Relaxed structures from a DFT study of interstitial H near the interface of amorphous Al2O3 on amorphous InGaZnO4

They can include metastable forms and reference structures, such as a clean host or a free molecule. Learned potentials proposed many of the starting structures, and made any amorphous part.

A periodic cell (Al52Ga20HIn20O158Zn20, net moment 1 μB), relaxed in r2SCAN:
271
Lattice="11 0 0 0 11 0 0 0 25.6374" pbc="T T T"
O 7.601 9.493 0.238
O 0.299 9.907 0.21
Ga 8.313 3.735 0.326
In 2.55 3.928 0.508
O 5.654 7.131 0.521
Zn 3.573 0.528 0.705
Zn 7.038 0.281 0.762
Ga 5.675 5.267 1.099
O 8.955 5.327 1.077
In 3.554 7.498 1.107
O 1.385 7.712 1.113
In 9.445 9.088 1.072
O 5.837 3.222 1.169
In 10.946 6.128 1.183
O 3.822 5.374 1.295
O 3.087 2.194 1.643
O 9.092 2.647 1.607
O 3.35 9.78 1.574
O 0.405 0.946 1.726
Zn 10.995 2.869 1.661
Zn 1.47 9.652 1.844
O 0.939 4.458 2.164
O 5.802 0.29 2.331
O 8.773 10.631 2.419
O 9.647 7.53 2.529
Ga 5.779 2.117 2.584
O 6.387 5.556 2.847
Zn 8.439 5.814 2.963
Ga 10.356 0.296 3.087
O 4.311 7.68 3.083
Ga 2.831 2.025 3.447
Zn 8.856 2.874 3.523
O 0.383 9.716 3.478
In 4.265 9.868 3.49
O 1.062 6.711 3.671
O 7.162 2.083 3.801
O 4.581 2.683 3.897
Zn 4.992 4.701 4.002
Ga 1.331 4.868 3.973
Ga 10.736 7.962 3.978
O 2.877 0.341 4.114
In 7.371 10.927 4.142
O 9.368 4.558 4.238
O 1.597 3 4.343
Zn 2.882 7.107 4.29
In 6.037 7.323 4.324
O 6.026 9.387 4.447
O 10.097 1.469 4.47
O 3.199 5.179 4.566
O 7.94 6.883 4.995
Zn 1.589 10.181 5.039
O 2.957 8.832 5.119
Ga 5.687 2.428 5.523
O 6.179 4.225 5.526
O 8.777 10.059 5.454
Zn 0.118 2.967 5.672
O 10.663 8.123 5.774
O 6.55 0.887 5.928
O 0.846 4.926 5.893
In 8.302 4.974 5.97
O 5.035 6.823 6.131
In 2.779 4.085 6.42
In 9.764 0.555 6.475
O 4.112 2.349 6.596
In 8.663 8.241 6.592
O 0.827 10.761 6.733
Zn 0.284 6.54 6.765
In 3.861 8.302 6.95
O 9.691 2.654 7.002
Zn 2.702 0.945 7.12
O 1.473 2.549 7.186
O 4.115 10.411 7.322
Zn 5.655 5.406 7.376
O 9.401 6.306 7.398
O 1.737 7.692 7.623
In 6.326 10.827 7.67
O 7.41 4.443 7.794
O 7.02 8.82 7.789
Ga 0.802 9.306 7.904
O 8.414 0.422 8.12
O 4.004 4.529 8.059
In 8.065 2.557 8.492
O 6.055 1.877 8.633
Ga 4.395 2.721 8.559
O 10.102 9.051 8.631
In 0.23 3.066 8.813
Zn 8.512 5.527 9.027
O 3.297 1.192 9.137
O 4.179 8.335 9.063
Ga 3.849 10.235 9.232
O 5.938 6.124 9.272
O 1.932 9.781 9.364
O 10.907 1.144 9.582
O 9.407 3.811 9.635
Zn 2.253 7.622 9.591
In 6.303 8.162 9.656
O 5.663 10.404 9.838
O 1.717 3.897 9.994
In 9.326 10.901 9.962
Zn 1.607 0.531 10.134
Ga 9.989 7.899 10.145
O 8.32 7.068 10.243
Ga 4.695 5.284 10.316
O 4.561 3.413 10.389
O 0.501 6.937 10.397
Zn 6.088 1.287 10.551
O 8.041 1.489 10.582
O 3.206 6.407 10.764
Ga 2.895 2.991 11.174
O 9.771 9.37 11.315
In 1.263 5.344 11.581
O 2.176 1.402 11.721
In 9.176 2.841 11.671
O 3.389 9.358 11.826
O 5.441 5.922 12.01
Zn 7.525 6.259 11.953
Ga 4.231 7.506 11.972
O 5.901 8.482 11.972
O 10.942 3.717 12.158
O 5.221 1.225 12.25
Zn 5.029 10.325 12.348
O 8.129 4.519 12.407
O 2.853 4.218 12.523
O 10.13 1.132 12.8
Ga 0.955 1.297 13.073
Ga 9.803 8.91 13.101
O 8.312 7.716 13.232
Ga 2.292 9.124 13.312
Zn 4.364 4.886 13.409
O 0.562 8.26 13.424
O 3.263 7.352 13.509
Ga 5.934 2.037 13.694
O 0.662 5.572 13.687
O 7.787 2.189 13.822
Ga 6.702 8.43 13.759
Al 0.003 3.985 13.9
O 1.517 10.758 13.913
O 5.873 3.842 14.03
Al 7.761 4.053 14.065
O 6.274 10.185 14.062
O 0.995 2.605 14.348
O 9.49 9.911 14.593
Al 0.682 6.972 14.656
In 9.309 1.039 14.786
O 9.484 3.874 14.843
O 7.471 5.563 15.057
O 3.117 9.239 15.105
O 5.746 7.603 15.225
O 4.134 5.696 15.34
Al 3.663 7.513 15.314
O 5.323 1.441 15.383
O 10.232 7.226 15.61
Al 1.942 10.441 15.64
Al 6.2 10.924 15.659
O 3.072 3.398 15.845
Al 5.829 5.676 15.825
O 1.995 6.78 15.777
Al 8.677 6.47 16.029
Al 1.397 2.527 16.102
Al 2.494 5.054 16.105
Al 9.835 8.962 16.064
O 7.839 0.282 16.233
O 2.241 0.999 16.305
O 10.531 1.869 16.435
Al 4.599 2.751 16.408
O 0.707 4.262 16.393
O 8.199 8.212 16.37
O 0.472 9.664 16.375
Al 9.845 3.573 16.668
O 5.742 4.09 16.783
O 5.549 9.757 16.798
Al 6.513 8.205 16.92
O 8.077 2.803 17.211
O 8.934 5.142 17.206
O 3.983 7.682 17.29
O 6.631 6.375 17.386
Al 7.288 4.317 17.604
O 2.731 10.171 17.713
Al 7.912 1.152 17.765
Al 4.199 9.328 17.834
O 4.291 1.927 17.927
O 2.607 5.217 17.877
Al 2.634 1.046 18.146
O 1.532 2.527 18.105
Al 0.984 9.578 18.082
Al 2.749 6.891 18.311
O 10.287 3.481 18.524
Al 1.131 4.312 18.469
O 10.178 9.078 18.547
O 1.381 7.948 18.572
O 6.493 0.559 18.655
Al 10.888 1.783 18.699
O 6.741 8.5 18.713
O 9.323 0.806 18.763
O 0.853 0.176 18.867
O 0.116 5.745 18.863
Al 7.207 6.794 19.132
Al 9.468 5.03 19.203
O 7.478 4.706 19.329
O 8.937 6.817 19.345
Al 10.69 7.427 19.261
Al 5.108 1.524 19.467
O 4.56 9.36 19.629
Al 9.489 10.289 19.653
Al 6.391 9.985 19.772
O 3.338 0.893 19.896
O 3.473 6.749 19.931
O 1.868 4.225 20.284
O 5.959 6.375 20.355
O 0.42 1.883 20.495
O 5.923 2.836 20.485
O 7.995 10.168 20.505
Al 0.969 0.171 20.742
Al 6.237 4.624 20.747
Al 4.849 7.775 20.702
O 5.574 0.365 20.878
O 9.77 4.7 20.94
O 2.089 9.743 20.871
Al 3.767 10.486 20.943
Al 2.892 5.47 20.988
O 0.092 7.473 20.993
O 10.441 10.336 21.095
Al 1.294 3.013 21.442
O 6.197 8.77 21.462
Al 6.591 1.652 21.821
O 4.317 4.674 21.781
Al 0.04 5.783 21.803
Al 1.651 8.157 21.765
O 3.632 8.187 22.009
O 1.814 6.274 22.128
Al 7.591 9.611 22.129
O 8.254 2.337 22.241
O 7.201 4.852 22.302
Al 8.896 4.168 22.388
O 2.681 2.413 22.466
O 1.004 0.414 22.559
O 0.449 3.982 22.629
H 4.613 5.788 22.836
O 3.884 10.898 22.771
Al 4.112 3.309 22.922
Al 10.603 10.221 22.887
O 6.997 0.101 23.003
O 9.052 9.074 22.996
O 5.597 2.374 23.129
O 9.766 5.941 23.083
Al 2.472 0.82 23.312
O 0.757 8.816 23.273
O 5.052 6.405 23.498
Al 4.15 7.992 23.642
Al 6.697 5.734 23.749
Al 9.296 7.47 23.765
Al 5.373 10.842 23.76
Al 8.704 1.712 23.868
O 9.994 0.525 24.184
O 9.321 3.531 24.186
O 7.576 7.188 24.191
O 5.404 9.111 24.239
Al 0.11 3.93 24.328
O 4.055 3.486 24.676
O 2.843 8.018 24.756
O 2.171 0.54 24.978
Al 5.707 2.628 25.033
Al 1.045 8.374 25.015
O 6.699 4.587 25.089
O 5.205 0.809 25.237
O 7.509 1.952 25.181
O 0.99 5.157 25.203
O 10.263 7.658 25.233
Al 6.594 8.25 25.244
O 0.593 2.573 25.338
Al 0.457 0.74 25.502

A periodic cell (Al52Ga20HIn20O158Zn20, net moment 1 μB), relaxed in r2SCAN:
271
Lattice="11 0 0 0 11 0 0 0 25.6374" pbc="T T T"
O 7.614 9.518 0.205
O 0.3 9.915 0.203
Ga 8.328 3.752 0.318
In 2.553 3.945 0.485
O 5.713 7.184 0.626
Zn 3.582 0.539 0.705
Zn 7.045 0.299 0.754
Ga 5.695 5.298 1.12
O 8.95 5.343 1.085
In 3.567 7.534 1.116
O 1.383 7.723 1.115
In 9.442 9.099 1.065
O 5.813 3.248 1.157
O 3.833 5.413 1.217
In 10.945 6.141 1.186
O 3.09 2.22 1.625
O 9.102 2.661 1.599
O 3.351 9.791 1.575
O 0.41 0.955 1.721
Zn 0.006 2.881 1.658
Zn 1.467 9.664 1.839
O 0.948 4.472 2.157
O 5.796 0.307 2.311
O 8.773 10.645 2.409
O 9.644 7.546 2.53
Ga 5.777 2.135 2.57
O 6.385 5.547 2.874
Zn 8.444 5.83 2.978
Ga 10.357 0.308 3.08
O 4.296 7.683 3.099
Ga 2.828 2.04 3.432
Zn 8.854 2.883 3.515
O 0.382 9.729 3.477
In 4.263 9.876 3.494
O 1.053 6.719 3.674
O 7.16 2.09 3.788
O 4.579 2.689 3.89
Zn 4.992 4.704 4.029
Ga 1.325 4.876 3.971
Ga 10.733 7.977 3.979
O 2.87 0.352 4.091
In 7.374 10.937 4.132
O 9.371 4.561 4.242
O 1.589 3.006 4.332
Zn 2.868 7.117 4.303
In 6.036 7.329 4.321
O 6.032 9.393 4.427
O 10.092 1.476 4.465
O 3.193 5.184 4.564
O 7.939 6.882 4.992
Zn 1.588 10.199 5.035
O 2.954 8.847 5.124
O 8.774 10.063 5.449
Ga 5.678 2.423 5.521
O 6.178 4.216 5.54
Zn 0.11 2.973 5.667
O 10.662 8.131 5.777
O 6.544 0.884 5.918
O 0.843 4.929 5.891
In 8.303 4.972 5.975
O 5.034 6.825 6.129
In 2.773 4.084 6.419
In 9.761 0.559 6.471
O 4.103 2.345 6.592
In 8.662 8.244 6.591
O 0.826 10.766 6.731
Zn 0.282 6.544 6.764
O 9.682 2.658 6.996
In 3.86 8.303 6.952
Zn 2.694 0.946 7.125
O 1.464 2.551 7.18
O 4.115 10.413 7.322
Zn 5.653 5.408 7.382
O 9.401 6.308 7.396
O 1.736 7.693 7.621
In 6.324 10.829 7.666
O 7.411 4.449 7.801
O 7.017 8.82 7.787
Ga 0.801 9.306 7.899
O 8.411 0.423 8.116
O 4 4.527 8.053
In 8.063 2.559 8.494
O 6.052 1.878 8.627
Ga 4.392 2.722 8.556
O 10.101 9.051 8.627
In 0.228 3.065 8.814
Zn 8.519 5.528 9.03
O 3.293 1.194 9.136
O 4.177 8.337 9.064
Ga 3.848 10.236 9.231
O 5.93 6.127 9.274
O 1.929 9.781 9.36
O 10.906 1.14 9.572
O 9.408 3.81 9.636
Zn 2.251 7.622 9.591
In 6.301 8.163 9.657
O 5.663 10.405 9.833
O 1.717 3.895 9.994
In 9.324 10.901 9.958
Zn 1.603 0.527 10.136
Ga 9.988 7.9 10.142
O 8.319 7.07 10.24
Ga 4.694 5.284 10.324
O 4.559 3.413 10.386
O 0.499 6.934 10.394
Zn 6.086 1.285 10.549
O 8.039 1.489 10.578
O 3.204 6.408 10.766
Ga 2.894 2.988 11.174
O 9.775 9.37 11.311
In 1.26 5.341 11.582
O 2.175 1.398 11.721
In 9.175 2.837 11.676
O 3.387 9.358 11.829
O 5.441 5.922 12.014
Zn 7.526 6.259 11.955
Ga 4.23 7.506 11.973
O 5.899 8.482 11.969
O 5.22 1.224 12.248
O 10.942 3.711 12.16
O 8.13 4.518 12.406
Zn 5.025 10.324 12.354
O 2.854 4.216 12.52
O 10.132 1.127 12.798
Ga 0.956 1.292 13.075
Ga 9.803 8.908 13.097
O 8.311 7.719 13.224
Ga 2.291 9.12 13.316
Zn 4.363 4.884 13.414
O 0.561 8.255 13.425
O 3.263 7.349 13.51
Ga 5.935 2.034 13.694
O 0.659 5.568 13.684
O 7.788 2.186 13.815
Ga 6.701 8.427 13.759
Al 0.004 3.98 13.904
O 1.517 10.755 13.917
O 5.875 3.838 14.028
Al 7.762 4.052 14.064
O 6.272 10.183 14.061
O 0.997 2.6 14.349
O 9.492 9.909 14.588
Al 0.679 6.965 14.656
In 9.31 1.038 14.786
O 9.483 3.866 14.844
O 7.473 5.563 15.052
O 3.116 9.234 15.107
O 5.746 7.601 15.223
O 4.136 5.692 15.341
Al 3.663 7.509 15.317
O 5.325 1.437 15.382
O 10.229 7.219 15.609
Al 1.942 10.436 15.646
Al 6.2 10.919 15.66
O 3.073 3.393 15.848
Al 5.833 5.673 15.825
O 1.994 6.773 15.774
Al 8.671 6.466 16.037
Al 1.397 2.523 16.105
Al 2.495 5.05 16.108
Al 9.836 8.957 16.056
O 7.841 0.277 16.23
O 2.241 0.995 16.309
O 10.531 1.864 16.436
Al 4.601 2.746 16.411
O 0.707 4.257 16.39
O 8.201 8.213 16.369
O 0.469 9.66 16.378
Al 9.845 3.567 16.672
O 5.744 4.086 16.782
O 5.549 9.75 16.798
Al 6.517 8.201 16.924
O 8.076 2.793 17.218
O 8.928 5.132 17.208
O 3.982 7.676 17.289
O 6.635 6.376 17.379
Al 7.285 4.305 17.614
O 2.731 10.165 17.714
Al 7.917 1.141 17.767
Al 4.199 9.321 17.835
O 4.298 1.916 17.928
O 2.608 5.213 17.879
Al 2.636 1.041 18.15
O 1.535 2.525 18.11
Al 0.983 9.572 18.086
Al 2.75 6.886 18.316
O 10.286 3.474 18.527
Al 1.132 4.311 18.476
O 1.381 7.942 18.569
O 10.183 9.072 18.559
O 6.499 0.537 18.651
Al 10.891 1.779 18.705
O 6.749 8.492 18.715
O 9.326 0.799 18.768
O 0.858 0.173 18.87
O 0.109 5.74 18.85
Al 7.208 6.776 19.137
Al 9.465 5.025 19.206
O 7.459 4.714 19.333
Al 10.693 7.419 19.263
O 8.939 6.812 19.35
Al 5.119 1.506 19.464
O 4.567 9.349 19.629
Al 9.489 10.282 19.659
Al 6.397 9.973 19.767
O 3.346 0.883 19.898
O 3.469 6.758 19.936
O 1.857 4.242 20.291
O 5.957 6.382 20.354
O 0.428 1.879 20.5
O 5.969 2.797 20.464
O 7.995 10.158 20.512
Al 0.975 0.165 20.744
Al 4.853 7.768 20.702
Al 6.164 4.616 20.757
O 5.579 0.341 20.879
O 9.777 4.692 20.942
O 2.093 9.734 20.871
Al 3.775 10.474 20.944
Al 2.933 5.461 20.996
O 0.112 7.45 20.993
O 10.445 10.333 21.099
Al 1.302 3.016 21.44
O 6.201 8.75 21.489
O 4.372 4.594 21.644
Al 6.611 1.64 21.804
Al 0.062 5.765 21.808
Al 1.661 8.143 21.763
O 3.647 8.196 22.009
O 1.845 6.264 22.142
Al 7.592 9.604 22.136
O 8.261 2.342 22.243
O 7.182 4.854 22.295
Al 8.879 4.177 22.378
O 2.689 2.411 22.463
O 1.01 0.406 22.563
O 0.467 3.988 22.631
Al 4.143 3.309 22.845
O 3.887 10.893 22.774
Al 10.608 10.216 22.889
O 7.011 0.103 23.005
O 9.058 9.072 22.998
O 5.603 2.354 23.114
O 9.767 5.938 23.08
Al 2.478 0.822 23.309
O 0.762 8.809 23.271
Al 4.137 8.044 23.645
Al 6.669 5.732 23.727
O 4.974 6.39 23.695
Al 9.284 7.465 23.76
Al 5.381 10.872 23.758
Al 8.708 1.719 23.867
H 4.36 5.701 24.01
O 10 0.534 24.185
O 9.324 3.541 24.185
O 7.542 7.197 24.154
Al 0.109 3.944 24.323
O 5.401 9.135 24.255
O 4.087 3.624 24.594
O 2.84 8.036 24.764
O 2.179 0.556 24.978
Al 5.718 2.672 25.012
Al 1.038 8.377 25.015
O 6.706 4.602 25.082
O 5.192 0.854 25.225
O 7.509 1.972 25.178
O 0.988 5.175 25.197
O 10.25 7.661 25.231
Al 6.596 8.261 25.25
O 0.603 2.589 25.335
Al 0.461 0.751 25.495

A periodic cell (Al52Ga20HIn20O158Zn20, charge -1), relaxed in r2SCAN:
271
Lattice="11 0 0 0 11 0 0 0 25.6374" pbc="T T T"
O 7.544 9.337 0.115
O 0.21 9.929 0.218
Ga 8.298 3.77 0.313
In 2.604 3.926 0.558
Zn 3.459 0.554 0.659
O 5.712 7.408 0.81
Zn 6.538 10.725 0.828
In 9.348 9.035 1.011
Ga 5.738 5.502 1.139
In 3.582 7.598 1.074
O 1.4 7.764 1.123
O 5.78 3.21 1.158
O 9.198 5.205 1.217
In 0.051 6.145 1.171
O 3.873 5.451 1.255
O 9.027 2.591 1.596
Zn 10.923 2.914 1.619
O 0.353 0.956 1.733
O 3.039 2.151 1.713
O 3.295 9.859 1.668
Zn 1.405 9.7 1.818
O 1.006 4.415 2.18
O 5.725 0.228 2.491
Ga 5.782 2.094 2.539
O 9.611 7.544 2.541
O 8.727 10.507 2.492
O 6.419 5.593 2.924
Zn 8.505 5.801 2.959
Ga 10.288 0.287 3.056
O 4.265 7.707 3.134
Ga 2.833 1.992 3.502
Zn 8.819 2.864 3.486
O 0.36 9.729 3.496
In 4.203 9.866 3.585
O 1.012 6.687 3.668
O 7.128 2.062 3.813
O 4.594 2.674 3.892
Zn 4.99 4.68 3.974
Ga 1.339 4.848 3.972
Ga 10.706 7.976 3.961
In 7.347 10.891 4.168
O 2.888 0.371 4.331
O 9.353 4.505 4.296
Zn 2.83 7.101 4.263
In 6.028 7.327 4.317
O 1.627 2.994 4.416
O 10.062 1.439 4.482
O 3.201 5.177 4.558
O 5.973 9.383 4.572
O 7.923 6.894 5.047
Zn 1.512 10.154 5.051
O 2.877 8.8 5.164
Ga 5.725 2.414 5.484
O 6.172 4.225 5.537
O 8.74 10.041 5.517
Zn 0.081 2.963 5.655
O 10.653 8.113 5.767
O 0.847 4.914 5.904
O 6.623 0.913 5.977
In 8.264 4.982 5.979
O 5.038 6.809 6.141
In 2.779 4.03 6.378
In 9.742 0.545 6.489
O 4.15 2.325 6.582
In 8.667 8.223 6.621
Zn 0.282 6.531 6.745
O 0.786 10.742 6.754
In 3.855 8.274 6.944
Zn 2.747 0.916 7.026
O 9.706 2.627 7.035
O 1.484 2.509 7.177
O 4.142 10.38 7.301
Zn 5.633 5.375 7.373
O 9.405 6.288 7.411
O 1.719 7.673 7.635
In 6.346 10.808 7.676
O 7.414 4.426 7.813
O 7.035 8.804 7.825
Ga 0.79 9.288 7.912
O 3.978 4.498 8.035
O 8.425 0.408 8.167
In 8.068 2.546 8.522
Ga 4.389 2.698 8.546
O 10.094 9.032 8.633
O 6.057 1.871 8.655
In 0.236 3.04 8.79
Zn 8.53 5.505 9.04
O 3.309 1.156 9.092
O 4.174 8.32 9.054
Ga 3.856 10.218 9.21
O 5.909 6.105 9.262
O 1.935 9.76 9.354
O 10.923 1.123 9.564
O 9.433 3.801 9.649
Zn 2.236 7.6 9.593
In 6.286 8.136 9.664
O 5.672 10.386 9.82
O 1.678 3.894 10.007
In 9.339 10.927 10.018
Zn 1.636 0.53 10.09
Ga 9.968 7.893 10.146
O 8.303 7.055 10.236
Ga 4.675 5.272 10.32
O 4.523 3.406 10.379
O 0.472 6.92 10.39
Zn 6.088 1.268 10.556
O 8.042 1.51 10.597
O 3.191 6.396 10.759
Ga 2.867 3.005 11.191
O 9.742 9.36 11.312
In 1.191 5.318 11.598
O 2.182 1.389 11.687
In 9.198 2.84 11.719
O 3.393 9.348 11.806
O 5.432 5.914 12.001
Zn 7.523 6.27 11.972
Ga 4.226 7.496 11.96
O 5.903 8.47 11.954
O 5.207 1.212 12.238
O 10.964 3.661 12.262
O 8.122 4.525 12.383
Zn 5.011 10.314 12.366
O 2.83 4.231 12.536
O 10.116 1.042 12.742
Ga 0.937 1.255 13.022
Ga 9.803 8.941 13.117
O 8.313 7.743 13.217
Ga 2.299 9.114 13.304
Zn 4.357 4.885 13.418
O 0.554 8.279 13.408
O 3.265 7.349 13.493
O 0.569 5.619 13.63
Ga 5.933 2.026 13.679
O 7.787 2.171 13.751
Ga 6.703 8.435 13.762
O 1.549 10.748 13.891
O 5.879 3.832 14.003
Al 7.758 4.051 14.043
O 6.267 10.191 14.049
Al 0.076 3.99 14.057
O 1 2.499 14.323
Al 0.655 6.987 14.641
O 9.502 9.931 14.614
In 9.321 1.064 14.775
O 9.443 3.79 14.826
O 7.479 5.581 15.012
O 3.145 9.24 15.08
O 5.747 7.607 15.206
O 4.143 5.698 15.325
Al 3.665 7.512 15.308
O 5.327 1.445 15.369
O 10.224 7.244 15.62
Al 1.978 10.444 15.631
O 1.993 6.781 15.722
Al 6.2 10.927 15.657
O 3.092 3.405 15.813
Al 5.843 5.686 15.809
O 0.683 4.27 16.046
Al 8.654 6.494 16.032
Al 1.426 2.522 16.067
Al 2.469 5.053 16.062
Al 9.85 8.981 16.099
O 7.837 0.311 16.215
O 2.274 1.005 16.294
O 8.193 8.245 16.345
Al 4.61 2.76 16.405
O 0.503 9.672 16.353
O 10.548 1.873 16.454
Al 9.825 3.571 16.651
O 5.762 4.099 16.759
O 5.546 9.751 16.78
Al 6.522 8.215 16.92
O 8.083 2.805 17.226
O 8.934 5.141 17.168
O 6.661 6.385 17.348
O 3.977 7.667 17.273
Al 7.294 4.322 17.615
O 2.754 10.17 17.68
Al 7.905 1.152 17.77
O 2.539 5.216 17.831
Al 4.21 9.312 17.84
O 4.31 1.948 17.928
O 1.555 2.593 18.037
Al 2.65 1.061 18.135
Al 1.016 9.595 18.065
Al 2.75 6.878 18.319
O 10.329 3.517 18.476
O 1.39 7.955 18.532
O 10.192 9.102 18.502
O 6.493 0.543 18.645
Al 10.901 1.8 18.632
Al 1.171 4.316 18.624
O 9.337 0.818 18.74
O 6.747 8.496 18.696
O 0.888 0.218 18.807
O 0.126 5.756 18.833
Al 7.217 6.786 19.136
Al 9.476 5.05 19.203
Al 10.712 7.439 19.241
O 7.488 4.74 19.322
O 8.956 6.84 19.304
Al 5.12 1.515 19.48
O 4.556 9.344 19.618
Al 9.492 10.301 19.633
Al 6.391 9.957 19.796
O 3.344 0.887 19.874
O 3.474 6.743 19.925
O 1.89 4.274 20.32
O 5.956 6.39 20.325
O 0.48 1.943 20.42
O 5.985 2.805 20.479
O 8.012 10.155 20.488
Al 0.993 0.223 20.705
Al 4.859 7.77 20.716
Al 6.177 4.638 20.807
O 2.066 9.76 20.82
O 5.572 0.329 20.869
O 9.821 4.716 20.922
Al 3.753 10.473 20.949
O 0.137 7.476 20.961
Al 2.977 5.481 21.055
O 10.463 10.389 21.053
O 6.222 8.778 21.426
Al 1.347 3.013 21.465
O 4.402 4.603 21.651
Al 6.632 1.632 21.793
Al 0.111 5.779 21.795
Al 1.666 8.185 21.754
O 3.632 8.237 21.981
O 1.859 6.307 22.145
Al 7.617 9.602 22.136
O 8.246 2.405 22.209
O 7.242 4.929 22.271
Al 8.904 4.262 22.389
O 1.007 0.514 22.51
O 2.752 2.489 22.45
O 0.511 4.002 22.629
O 3.81 10.896 22.751
Al 10.607 10.277 22.852
O 7.094 0.125 22.962
Al 4.245 3.37 22.993
O 9.104 9.082 22.963
O 5.452 1.998 23.122
O 9.858 5.954 23.062
O 0.773 8.889 23.246
Al 2.475 0.915 23.3
Al 4.141 8.135 23.639
Al 5.379 0.047 23.651
Al 9.294 7.455 23.734
Al 8.671 1.786 23.835
H 5.543 4.229 23.757
Al 6.507 5.643 23.773
O 5.168 6.767 23.914
O 7.613 7.131 24.074
O 9.976 0.582 24.15
O 9.36 3.6 24.161
O 5.39 9.308 24.186
Al 0.139 3.964 24.323
O 3.889 3.117 24.759
O 2.824 8.201 24.773
O 2.088 0.526 24.946
O 7.438 2.217 25.029
Al 6.447 8.095 24.998
Al 1.026 8.446 24.993
Al 5.638 2.535 25.085
O 1.074 5.149 25.218
O 10.288 7.648 25.209
O 5.228 0.725 25.348
O 0.549 2.592 25.358
O 6.919 4.981 25.428
Al 0.382 0.769 25.481
